Relaxed point defects in KRbCu2Te2 (P-3m1)

Each is one defect in a periodic cell, named by the atoms that it adds and removes. Nearby atoms may have rearranged, and its site needn't be the most stable one. Unless it was free, the lattice is the bulk crystal's, which may come from another functional.

Rb in place of one Te atom (Cu18K9Rb10Te17, charge +3), relaxed in r2SCAN:
54
Lattice="6.6788 -3.856 -10.41 0 7.712 -10.41 6.6788 3.856 10.41" pbc="T T T"
K 6.682 3.898 -20.699
Rb 6.676 3.696 -15.672
Cu 3.8 4.751 -12.968
Cu 9.565 4.765 -12.962
Te 6.705 -1.307 -12.932
Cu 6.682 1.183 -12.938
Te 4.502 2.448 -12.927
Te 8.854 2.459 -12.931
Te 2.147 6.507 -12.94
Te 11.214 6.527 -12.935
Rb 6.652 6.463 -12.552
K 4.503 -0.03 -10.294
K 8.863 -0.027 -10.292
K 6.686 3.539 -10.298
Cu 6.678 6.427 -8.163
Te 4.456 5.138 -8.109
Te 8.901 5.137 -8.089
Cu 4.448 2.57 -7.946
Cu 8.908 2.569 -7.936
Cu 2.224 6.421 -7.934
Cu 11.131 6.422 -7.932
Te 6.678 1.266 -7.773
Cu 6.677 -1.286 -7.735
Rb 6.674 3.982 -5.353
Rb 4.564 7.648 -5.355
Rb 8.791 7.653 -5.357
Rb 4.299 0.085 -5.282
Rb 9.046 0.08 -5.263
Rb 2.238 3.855 -5.314
Rb 11.122 3.856 -5.308
Cu 2.2 1.311 -2.534
Cu 11.205 1.331 -2.53
Cu 6.692 2.056 -2.549
Te 4.351 2.621 -2.525
Te 9.032 2.615 -2.519
Cu 4.466 5.185 -2.533
Cu 8.885 5.176 -2.53
Te 6.677 6.437 -2.549
Cu 6.671 8.974 -2.534
K 9.189 0.149 0.115
K 4.16 0.161 0.122
K 6.673 3.962 0.058
K 4.538 7.662 0.063
K 8.813 7.664 0.058
Te 6.679 1.278 2.288
Cu 4.453 2.569 2.466
Cu 8.903 2.57 2.458
Te 4.456 5.135 2.484
Te 8.903 5.135 2.462
Cu 6.679 6.423 2.492
Te 6.678 8.988 2.491
Te 2.212 1.288 2.642
Te 11.144 1.287 2.643
Rb 6.681 3.84 5.089

Rb in place of one Te atom (Cu18K9Rb10Te17, charge -1, atomic moments summing to 0.9 μB), loosely relaxed in r2SCAN:
54
Lattice="6.6788 -3.856 -10.41 0 7.712 -10.41 6.6788 3.856 10.41" pbc="T T T"
Rb 6.698 3.853 -15.533
Cu 4.139 4.889 -13.524
Te 8.979 2.535 -12.973
Te 11.207 6.378 -12.978
Te 6.706 -1.3 -12.927
Cu 6.752 1.262 -12.928
Te 4.499 2.495 -12.818
Cu 8.953 5.12 -12.761
Te 2.263 6.438 -12.811
Rb 6.168 6.7 -12.255
K 4.501 -0.036 -10.39
K 8.891 0.023 -10.397
K 6.793 3.678 -10.391
K 2.259 3.845 -10.445
K 9.11 7.71 -10.402
Cu 6.702 6.419 -8.076
Cu 4.459 2.573 -7.958
Te 4.458 5.151 -7.988
Cu 6.638 -1.264 -7.867
Te 6.692 1.284 -7.907
Cu 8.922 2.563 -7.878
Te 8.936 5.125 -7.89
Cu 2.212 6.439 -7.88
Cu 11.152 6.423 -7.892
Rb 6.676 3.927 -5.274
Rb 8.84 7.686 -5.28
Rb 4.414 0.018 -5.232
Rb 2.265 3.829 -5.206
Rb 11.154 3.858 -5.186
Rb 4.477 7.701 -5.176
Rb 8.916 -0.016 -5.118
Cu 6.732 1.673 -3.111
Cu 11.187 1.229 -2.525
Cu 2.237 1.279 -2.479
Cu 4.508 5.106 -2.509
Cu 8.938 5.124 -2.452
Te 6.723 6.416 -2.514
Cu 6.75 8.987 -2.516
Te 4.455 2.556 -2.404
Te 8.994 2.575 -2.433
K 13.336 0.003 0.01
K 6.706 3.839 -0.042
K 4.439 7.719 -0.045
K 4.112 0.203 0.23
Te 6.67 1.278 2.409
Te 11.133 1.275 2.497
Cu 4.433 2.581 2.533
Cu 8.906 2.568 2.464
Te 4.466 5.136 2.523
Te 8.908 5.14 2.466
Cu 6.685 6.424 2.471
Te 6.69 8.986 2.518
Te 2.173 1.314 2.642
Rb 6.728 3.831 5.203

Rb in place of one Te atom (Cu18K9Rb10Te17, charge -3), loosely relaxed in r2SCAN:
54
Lattice="6.6788 -3.856 -10.41 0 7.712 -10.41 6.6788 3.856 10.41" pbc="T T T"
Rb 6.595 3.88 -15.531
Cu 9.204 4.892 -13.879
Te 6.625 -1.31 -12.972
Te 2.111 6.39 -12.973
Cu 6.63 1.246 -12.926
Te 4.38 2.503 -12.948
Te 8.835 2.551 -12.783
Te 11.026 6.42 -12.73
Cu 4.514 5.185 -12.639
Rb 7.401 6.664 -12.322
K 2.259 3.88 -10.477
K 4.47 0.018 -10.407
K 8.842 -0.02 -10.424
K 6.563 3.72 -10.413
K 11.083 3.847 -10.434
Cu 6.669 6.428 -8.023
Cu 6.731 -1.253 -7.867
Te 6.674 1.298 -7.933
Cu 4.44 2.566 -7.891
Cu 8.903 2.583 -7.927
Te 4.43 5.128 -7.896
Te 8.917 5.159 -7.949
Cu 2.21 6.433 -7.913
Cu 11.157 6.458 -7.841
Rb 8.987 0.046 -5.285
Rb 4.594 7.654 -5.311
Rb 11.06 3.81 -5.164
Rb 2.211 3.896 -5.152
Rb 6.667 3.897 -5.24
Rb 4.409 -0.074 -5.096
Rb 8.919 7.702 -5.14
Cu 6.618 1.488 -3.347
Cu 2.16 1.253 -2.524
Te 6.609 6.413 -2.494
Cu 6.573 9.007 -2.475
Cu 11.096 1.266 -2.409
Te 4.372 2.565 -2.448
Cu 4.371 5.11 -2.398
Cu 8.849 5.084 -2.423
Te 8.86 2.533 -2.347
K 4.321 -0.007 -0.062
K 6.63 3.834 -0.057
K 0.023 0.005 -0.007
K 9.24 0.231 0.268
Te 2.239 1.28 2.422
Te 6.709 1.291 2.42
Cu 4.454 2.568 2.454
Te 4.464 5.143 2.451
Te 8.895 5.154 2.547
Cu 6.676 6.433 2.479
Te 6.677 8.989 2.54
Cu 8.937 2.604 2.596
Te 11.194 1.328 2.661
Rb 6.576 3.808 5.23

Rb in place of one Te atom (Cu18K9Rb10Te17, charge +2, atomic moments summing to 0.5 μB), loosely relaxed in r2SCAN:
54
Lattice="6.6788 -3.856 -10.41 0 7.712 -10.41 6.6788 3.856 10.41" pbc="T T T"
K 6.675 3.874 -20.729
Rb 6.69 3.745 -15.614
Cu 3.925 4.756 -12.965
Cu 9.242 4.929 -12.974
Te 6.704 -1.31 -12.921
Cu 6.75 1.209 -12.924
Te 4.51 2.412 -12.904
Te 8.939 2.479 -12.909
Te 11.218 6.415 -12.919
Te 2.204 6.464 -12.929
Rb 6.457 6.71 -12.591
K 4.513 -0.034 -10.315
K 8.873 -0.007 -10.321
K 6.706 3.639 -10.348
Cu 6.68 6.419 -8.089
Te 4.448 5.142 -8.033
Te 8.91 5.134 -8.01
Cu 4.45 2.575 -7.946
Cu 8.912 2.57 -7.915
Cu 2.215 6.43 -7.895
Cu 11.135 6.42 -7.902
Cu 6.665 -1.272 -7.784
Te 6.681 1.282 -7.815
Rb 4.323 0.07 -5.291
Rb 11.153 3.844 -5.28
Rb 2.227 3.863 -5.277
Rb 6.678 3.97 -5.329
Rb 4.505 7.678 -5.268
Rb 8.827 7.661 -5.306
Rb 9.02 0.046 -5.228
Cu 6.725 2.111 -2.568
Cu 11.237 1.225 -2.515
Cu 2.194 1.271 -2.528
Te 4.364 2.58 -2.52
Te 9.079 2.585 -2.503
Cu 4.508 5.132 -2.509
Cu 8.896 5.134 -2.511
Te 6.702 6.413 -2.533
Cu 6.725 8.955 -2.513
K 4.482 7.684 0.013
K 9.148 0.077 0.091
K 6.674 3.948 0.07
K 8.845 7.669 0.053
K 4.17 0.14 0.165
Te 6.678 1.27 2.361
Cu 4.45 2.569 2.497
Cu 8.903 2.569 2.465
Te 4.455 5.135 2.494
Te 8.901 5.139 2.471
Cu 6.675 6.427 2.49
Te 6.677 8.99 2.5
Te 2.2 1.298 2.617
Te 11.141 1.282 2.605
Rb 6.676 3.831 5.132

Rb in place of one Te atom (Cu18K9Rb10Te17, charge -2, atomic moments summing to 0.5 μB), relaxed in r2SCAN:
54
Lattice="6.6788 -3.856 -10.41 0 7.712 -10.41 6.6788 3.856 10.41" pbc="T T T"
Rb 6.634 3.905 -15.489
Cu 9.202 4.899 -13.538
Te 6.629 -1.311 -12.951
Te 4.384 2.498 -12.957
Cu 6.629 1.25 -12.936
Te 2.121 6.397 -12.946
Te 8.878 2.49 -12.839
Te 11.079 6.438 -12.774
Cu 4.497 5.173 -12.709
Rb 7.25 6.869 -12.279
K 6.579 3.738 -10.451
K 2.259 3.871 -10.466
K 4.462 0.02 -10.402
K 8.849 -0.039 -10.418
K 11.1 3.839 -10.44
K 4.263 7.691 -10.422
Te 6.679 1.296 -7.969
Cu 8.904 2.573 -7.952
Te 8.911 5.155 -7.966
Cu 6.649 6.412 -8.02
Cu 6.721 -1.255 -7.899
Cu 4.447 2.563 -7.918
Te 4.42 5.125 -7.884
Cu 2.204 6.432 -7.873
Cu 11.158 6.441 -7.848
Rb 8.99 0.019 -5.273
Rb 6.676 3.956 -5.287
Rb 4.511 7.679 -5.268
Rb 11.042 3.803 -5.163
Rb 8.917 7.714 -5.15
Rb 4.383 -0.062 -5.13
Rb 2.236 3.829 -5.14
Cu 6.613 1.544 -3.498
Cu 2.17 1.257 -2.517
Cu 8.861 5.066 -2.456
Te 6.632 6.407 -2.506
Cu 6.606 8.987 -2.506
Cu 11.078 1.298 -2.449
Te 4.388 2.539 -2.41
Te 8.85 2.527 -2.352
Cu 4.428 5.072 -2.417
K 0.014 0.004 0.011
K 6.647 3.832 -0.038
K 9.253 0.211 0.269
Te 6.701 1.273 2.437
Te 2.232 1.278 2.482
Cu 4.459 2.564 2.465
Cu 8.937 2.592 2.549
Te 4.462 5.139 2.466
Te 8.895 5.148 2.526
Cu 6.679 6.427 2.471
Te 6.674 8.986 2.542
Te 11.196 1.306 2.648
Rb 6.623 3.827 5.221

K in place of one Te atom (Cu18K10Rb9Te17, charge +1), loosely relaxed in r2SCAN:
54
Lattice="6.6788 -3.856 -10.41 0 7.712 -10.41 6.6788 3.856 10.41" pbc="T T T"
K 6.673 3.847 -20.777
Rb 6.692 3.779 -15.583
Te 6.694 -1.319 -12.923
Cu 6.744 1.23 -12.914
Te 4.481 2.43 -12.905
Te 8.949 2.508 -12.921
Cu 4.139 4.867 -12.945
Cu 9.032 5.036 -12.921
Te 2.218 6.409 -12.926
Te 11.18 6.358 -12.926
K 8.877 0.005 -10.353
K 6.706 3.732 -10.409
K 9.086 7.73 -10.351
K 4.507 -0.024 -10.346
Te 4.445 5.138 -7.97
Cu 6.683 6.41 -8.025
Cu 4.45 2.574 -7.934
Cu 8.911 2.57 -7.902
Te 8.918 5.132 -7.944
Cu 2.216 6.428 -7.892
Cu 11.139 6.421 -7.896
Cu 6.67 -1.273 -7.833
Te 6.681 1.286 -7.845
Rb 4.339 0.038 -5.285
Rb 11.168 3.844 -5.257
Rb 2.213 3.862 -5.254
Rb 6.681 3.946 -5.299
Rb 8.88 7.674 -5.253
Rb 9.004 0.017 -5.221
Rb 4.467 7.69 -5.227
Cu 2.178 1.221 -2.518
Cu 11.232 1.168 -2.534
Cu 6.72 2.109 -2.548
Te 4.354 2.558 -2.513
Te 9.08 2.57 -2.508
Cu 4.493 5.112 -2.528
Cu 8.89 5.121 -2.508
Te 6.694 6.397 -2.517
Cu 6.716 8.95 -2.508
K 6.494 -0.854 -2.341
K 4.452 7.698 -0.001
K 8.897 7.68 0.017
K 4.243 0.071 0.135
K 6.68 3.929 0.075
Te 6.681 1.264 2.417
Cu 4.452 2.564 2.49
Cu 8.903 2.563 2.464
Te 4.456 5.134 2.496
Te 8.902 5.138 2.482
Cu 6.676 6.428 2.486
Te 6.68 8.989 2.493
Te 2.206 1.291 2.568
Te 11.14 1.28 2.563
Rb 6.677 3.823 5.165

K in place of one Te atom (Cu18K10Rb9Te17, charge +3), relaxed in r2SCAN:
54
Lattice="6.6788 -3.856 -10.41 0 7.712 -10.41 6.6788 3.856 10.41" pbc="T T T"
K 6.679 3.905 -20.678
Rb 6.679 3.687 -15.66
Te 6.693 -1.299 -12.908
Cu 6.675 1.196 -12.919
Te 4.497 2.46 -12.907
Te 8.853 2.46 -12.908
Cu 3.839 4.78 -12.929
Cu 9.543 4.774 -12.927
Te 2.153 6.51 -12.912
Te 11.207 6.528 -12.909
K 6.707 6.445 -12.671
K 4.5 -0.029 -10.27
K 8.86 -0.028 -10.271
K 6.677 3.576 -10.271
Cu 6.678 6.422 -8.098
Te 4.454 5.135 -8.047
Te 8.902 5.135 -8.037
Cu 4.446 2.568 -7.901
Cu 8.908 2.568 -7.898
Cu 2.224 6.42 -7.898
Cu 11.131 6.421 -7.893
Te 6.678 1.268 -7.754
Cu 6.679 -1.286 -7.725
Rb 4.3 0.087 -5.257
Rb 9.054 0.085 -5.26
Rb 2.23 3.855 -5.298
Rb 11.127 3.854 -5.299
Rb 6.674 3.973 -5.326
Rb 4.553 7.656 -5.329
Rb 8.799 7.658 -5.322
Cu 2.187 1.313 -2.489
Cu 11.194 1.33 -2.497
Cu 6.687 2.018 -2.518
Te 4.349 2.608 -2.497
Te 9.022 2.608 -2.494
Cu 4.468 5.176 -2.498
Cu 8.879 5.173 -2.489
Te 6.673 6.439 -2.519
Cu 6.671 8.977 -2.493
K 4.209 0.136 0.139
K 9.155 0.14 0.146
K 6.676 3.954 0.079
K 4.53 7.667 0.089
K 8.823 7.668 0.083
Te 6.679 1.275 2.344
Cu 4.456 2.57 2.502
Cu 8.901 2.57 2.504
Te 4.458 5.136 2.498
Te 8.9 5.135 2.486
Cu 6.679 6.424 2.513
Te 6.678 8.988 2.508
Te 2.217 1.286 2.649
Te 11.142 1.288 2.652
Rb 6.679 3.846 5.111

K in place of one Te atom (Cu18K10Rb9Te17, charge -1), relaxed in r2SCAN:
54
Lattice="6.6788 -3.856 -10.41 0 7.712 -10.41 6.6788 3.856 10.41" pbc="T T T"
Rb 6.666 3.766 -15.679
Cu 4.158 5.03 -13.68
Cu 9.368 4.932 -13.089
Te 6.686 -1.24 -12.956
Cu 6.614 1.307 -12.882
Te 8.864 2.541 -12.87
Te 2.204 6.486 -12.864
Te 11.22 6.522 -12.922
Te 4.449 2.621 -12.794
K 6.598 5.883 -12.448
K 6.689 -3.787 -10.398
K 2.242 3.898 -10.441
K 6.682 3.565 -10.213
Te 8.892 5.145 -7.97
Cu 6.676 6.475 -8.026
Cu 6.674 -1.315 -7.876
Cu 4.454 2.562 -7.878
Cu 8.906 2.571 -7.876
Te 4.472 5.138 -7.949
Cu 2.237 6.432 -7.93
Cu 11.128 6.431 -7.947
Te 6.688 1.24 -7.812
Rb 8.846 7.694 -5.273
Rb 4.464 0.059 -5.152
Rb 2.218 3.876 -5.216
Rb 6.675 3.854 -5.164
Rb 11.124 3.94 -5.192
Rb 4.502 7.695 -5.238
Rb 8.853 0.005 -5.097
Cu 11.125 1.385 -2.564
Te 8.911 2.646 -2.557
Cu 2.227 1.339 -2.528
Te 4.434 2.64 -2.531
Cu 4.456 5.171 -2.523
Cu 8.916 5.184 -2.486
Te 6.676 6.468 -2.507
Cu 6.716 9.026 -2.453
Cu 6.677 1.262 -2.27
K 4.367 0.149 0.021
K 8.978 0.139 -0.022
K 2.23 3.843 0.02
K 6.677 3.822 -0.043
K 11.116 3.85 0
K 4.47 7.722 -0.005
Te 2.232 1.293 2.539
Te 6.676 1.329 2.518
Te 11.126 1.29 2.454
Cu 4.449 2.595 2.542
Cu 8.909 2.589 2.482
Te 4.451 5.153 2.536
Te 8.904 5.152 2.489
Cu 6.678 6.431 2.47
Te 6.685 8.997 2.455
Rb 6.724 3.891 5.205

K in place of one Te atom (Cu18K10Rb9Te17, charge -3), loosely relaxed in r2SCAN:
54
Lattice="6.6788 -3.856 -10.41 0 7.712 -10.41 6.6788 3.856 10.41" pbc="T T T"
Rb 6.647 3.821 -15.607
Cu 9.374 4.839 -14.079
Cu 4.534 5.242 -13.076
Te 6.627 -1.258 -12.976
Cu 6.624 1.298 -12.861
Te 4.389 2.57 -12.914
Te 2.1 6.434 -12.948
Te 8.812 2.621 -12.713
Te 11.007 6.467 -12.729
K 7.461 5.994 -12.367
K 2.237 3.907 -10.497
K 6.671 -3.812 -10.44
K 11.074 3.877 -10.417
K 6.502 3.62 -10.302
Te 4.445 5.112 -7.951
Cu 2.228 6.432 -7.958
Cu 6.662 6.475 -8.039
Cu 6.712 -1.299 -7.925
Cu 8.878 2.592 -7.883
Te 8.876 5.17 -7.947
Cu 11.119 6.463 -7.934
Te 6.666 1.257 -7.82
Cu 4.432 2.547 -7.836
Rb 4.735 7.547 -5.365
Rb 8.911 0.014 -5.196
Rb 11.111 3.901 -5.186
Rb 2.171 3.991 -5.169
Rb 6.663 3.852 -5.142
Rb 8.96 7.746 -5.142
Rb 4.561 -0.015 -4.995
Cu 2.163 1.305 -2.563
Te 4.375 2.644 -2.587
Te 8.867 2.591 -2.554
Cu 11.096 1.308 -2.468
Cu 8.871 5.131 -2.534
Cu 4.354 5.195 -2.535
Te 6.623 6.453 -2.467
Cu 6.55 9.046 -2.422
Cu 6.609 1.252 -2.084
K 4.397 -0.03 -0.152
K 6.639 3.793 -0.064
K 2.207 3.831 -0.037
K 11.095 3.857 -0.038
K 9.026 0.292 0.131
Te 2.245 1.279 2.366
Te 6.699 1.342 2.527
Cu 4.447 2.581 2.463
Te 4.444 5.159 2.486
Cu 6.671 6.444 2.471
Te 6.67 9.008 2.464
Te 11.147 1.331 2.581
Cu 8.916 2.621 2.604
Te 8.888 5.16 2.559
Rb 6.554 3.833 5.264

K in place of one Te atom (Cu18K10Rb9Te17, charge +2, atomic moments summing to 0.5 μB), loosely relaxed in r2SCAN:
54
Lattice="6.6788 -3.856 -10.41 0 7.712 -10.41 6.6788 3.856 10.41" pbc="T T T"
K 6.676 3.873 -20.73
Rb 6.691 3.749 -15.616
Te 6.697 -1.308 -12.921
Cu 6.738 1.215 -12.917
Te 4.503 2.431 -12.908
Te 8.933 2.478 -12.912
Cu 3.962 4.797 -12.941
Cu 9.222 4.931 -12.94
Te 11.204 6.414 -12.921
Te 2.2 6.467 -12.922
K 6.479 6.736 -12.721
K 6.704 3.67 -10.36
K 4.511 -0.03 -10.321
K 8.871 -0.006 -10.322
Cu 6.683 6.416 -8.071
Te 4.45 5.139 -8.017
Te 8.914 5.132 -7.99
Cu 4.45 2.572 -7.939
Cu 8.913 2.569 -7.916
Cu 2.219 6.427 -7.894
Cu 11.136 6.421 -7.901
Cu 6.668 -1.272 -7.795
Te 6.682 1.283 -7.824
Rb 4.32 0.068 -5.295
Rb 11.154 3.844 -5.279
Rb 2.224 3.86 -5.275
Rb 6.681 3.96 -5.319
Rb 4.503 7.678 -5.261
Rb 8.838 7.662 -5.296
Rb 9.024 0.045 -5.236
Cu 11.231 1.225 -2.509
Cu 2.185 1.27 -2.53
Cu 6.719 2.077 -2.55
Te 4.362 2.568 -2.515
Te 9.071 2.579 -2.504
Cu 4.503 5.124 -2.509
Cu 8.895 5.134 -2.509
Te 6.698 6.411 -2.523
Cu 6.718 8.954 -2.509
K 4.481 7.684 0.019
K 9.121 0.064 0.089
K 6.677 3.942 0.072
K 8.853 7.671 0.053
K 4.207 0.121 0.155
Te 6.681 1.269 2.377
Cu 4.452 2.567 2.495
Cu 8.905 2.568 2.467
Te 4.457 5.134 2.49
Te 8.902 5.138 2.47
Cu 6.677 6.428 2.49
Te 6.678 8.99 2.497
Te 2.203 1.294 2.609
Te 11.141 1.282 2.592
Rb 6.677 3.833 5.134

K in place of one Te atom (Cu18K10Rb9Te17, charge -2, atomic moments summing to 0.5 μB), relaxed in r2SCAN:
54
Lattice="6.6788 -3.856 -10.41 0 7.712 -10.41 6.6788 3.856 10.41" pbc="T T T"
Rb 6.643 3.815 -15.632
Cu 9.298 4.913 -14.024
Te 6.656 -1.257 -12.978
Te 2.122 6.46 -12.961
Cu 6.68 1.289 -12.866
Te 4.43 2.561 -12.907
Cu 4.353 5.143 -12.918
Te 11.06 6.465 -12.772
Te 8.845 2.636 -12.738
K 7.372 5.908 -12.254
K 6.669 -3.807 -10.433
K 11.098 3.886 -10.418
K 6.52 3.581 -10.272
Te 4.443 5.131 -7.951
Te 8.871 5.163 -7.974
Cu 2.22 6.437 -7.975
Cu 6.667 6.476 -8.008
Cu 6.702 -1.296 -7.913
Cu 8.866 2.591 -7.889
Cu 11.103 6.452 -7.894
Te 6.653 1.255 -7.821
Cu 4.421 2.559 -7.826
Rb 4.648 7.602 -5.349
Rb 8.901 0.046 -5.199
Rb 6.667 3.861 -5.161
Rb 11.114 3.891 -5.208
Rb 2.195 3.988 -5.164
Rb 8.902 7.719 -5.167
Rb 4.565 -0.034 -4.995
Cu 2.205 1.333 -2.563
Te 8.905 2.616 -2.565
Te 4.403 2.656 -2.583
Cu 11.13 1.311 -2.515
Cu 8.892 5.148 -2.534
Cu 4.383 5.196 -2.467
Te 6.647 6.453 -2.491
Cu 6.592 9.025 -2.459
Cu 6.64 1.194 -2.307
K 4.408 0.035 -0.131
K 6.647 3.797 -0.08
K 2.213 3.843 -0.02
K 11.115 3.852 -0.013
K 8.896 7.736 -0.048
K 9.025 0.297 0.091
Te 2.242 1.287 2.371
Te 6.694 1.332 2.513
Cu 4.449 2.581 2.457
Te 4.43 5.157 2.479
Cu 6.659 6.436 2.488
Te 6.661 9.001 2.468
Te 11.136 1.323 2.583
Cu 8.91 2.622 2.59
Te 8.883 5.164 2.562
Rb 6.576 3.861 5.252

Cu in place of one Te atom (Cu19K9Rb9Te17, charge -3), relaxed in r2SCAN:
54
Lattice="6.6788 -3.856 -10.41 0 7.712 -10.41 6.6788 3.856 10.41" pbc="T T T"
Rb 6.74 3.956 -15.524
Cu 4.706 5.201 -13.22
Te 11.105 6.412 -13.021
Cu 6.668 6.487 -13.013
Te 6.675 -1.28 -12.911
Cu 6.684 1.298 -12.893
Te 4.454 2.581 -12.903
Te 8.905 2.609 -12.94
Te 2.244 6.419 -12.795
Cu 8.664 5.264 -12.564
K 4.728 7.567 -10.67
K 2.266 3.86 -10.46
K 6.631 3.929 -10.495
K 11.024 3.92 -10.463
Cu 6.681 -1.289 -7.951
Te 6.677 1.281 -7.965
Cu 4.45 2.565 -7.928
Cu 8.898 2.573 -7.876
Te 4.452 5.131 -7.865
Cu 2.231 6.427 -7.934
Cu 6.685 6.419 -7.879
Cu 11.124 6.426 -7.896
Te 8.907 5.133 -7.779
Rb 4.441 7.706 -5.156
Rb 8.765 -0.102 -5.071
Rb 4.461 0.009 -5.124
Rb 6.668 3.749 -5.121
Rb 2.236 3.852 -5.148
Rb 11.145 3.864 -5.14
Rb 9.005 7.777 -5.125
Cu 6.699 1.109 -2.695
Cu 2.227 1.282 -2.46
Cu 11.12 1.279 -2.531
Te 8.909 2.602 -2.513
Cu 4.433 5.146 -2.471
Cu 8.927 5.142 -2.466
Te 6.678 6.444 -2.496
Cu 6.681 9.034 -2.499
Te 4.441 2.598 -2.437
K 8.827 0.019 -0.112
K 13.323 -0.016 -0.051
K 6.684 3.787 -0.064
K 2.229 3.884 -0.042
K 11.116 3.858 -0.048
Te 2.239 1.272 2.436
Te 11.128 1.276 2.441
Cu 4.454 2.561 2.511
Cu 8.906 2.565 2.481
Te 4.444 5.131 2.535
Te 8.897 5.135 2.507
Cu 6.668 6.426 2.477
Te 6.679 8.994 2.518
Te 6.682 1.276 2.555
Rb 6.71 3.856 5.254

Cu in place of one Te atom (Cu19K9Rb9Te17, charge -2, atomic moments summing to 0.5 μB), relaxed in r2SCAN:
54
Lattice="6.6788 -3.856 -10.41 0 7.712 -10.41 6.6788 3.856 10.41" pbc="T T T"
Rb 6.704 3.926 -15.545
Cu 4.704 5.166 -13.098
Te 11.076 6.417 -12.96
Cu 6.65 6.521 -12.986
Te 6.682 -1.286 -12.916
Cu 6.673 1.29 -12.899
Te 4.442 2.565 -12.916
Te 8.889 2.602 -12.925
Te 2.263 6.416 -12.872
Cu 8.688 5.216 -12.715
K 4.66 7.623 -10.608
K 2.27 3.854 -10.454
K 6.642 3.929 -10.499
K 11.06 3.885 -10.44
Cu 6.681 -1.289 -7.95
Te 6.679 1.281 -7.945
Cu 4.453 2.565 -7.908
Cu 8.9 2.57 -7.892
Te 4.454 5.134 -7.881
Te 8.905 5.136 -7.851
Cu 2.231 6.427 -7.935
Cu 6.682 6.421 -7.866
Cu 11.128 6.426 -7.919
Rb 2.229 3.856 -5.166
Rb 11.138 3.862 -5.163
Rb 4.424 7.717 -5.166
Rb 8.78 -0.059 -5.086
Rb 4.513 -0.015 -5.104
Rb 6.68 3.785 -5.14
Rb 8.982 7.749 -5.145
Cu 6.729 1.147 -2.598
Cu 2.232 1.283 -2.467
Cu 11.124 1.284 -2.519
Te 4.449 2.599 -2.477
Te 8.925 2.618 -2.51
Cu 8.913 5.149 -2.479
Cu 4.431 5.151 -2.482
Te 6.669 6.449 -2.499
Cu 6.675 9.033 -2.505
K 8.813 0.007 -0.112
K 6.688 3.798 -0.051
K 2.232 3.867 -0.031
K 11.123 3.861 -0.036
Te 2.235 1.276 2.461
Te 6.682 1.275 2.546
Te 11.131 1.276 2.461
Cu 4.454 2.56 2.509
Cu 8.908 2.564 2.501
Te 4.447 5.128 2.528
Te 8.905 5.132 2.521
Cu 6.674 6.421 2.48
Te 6.681 8.99 2.502
Rb 6.692 3.851 5.246
K 6.667 3.847 10.37
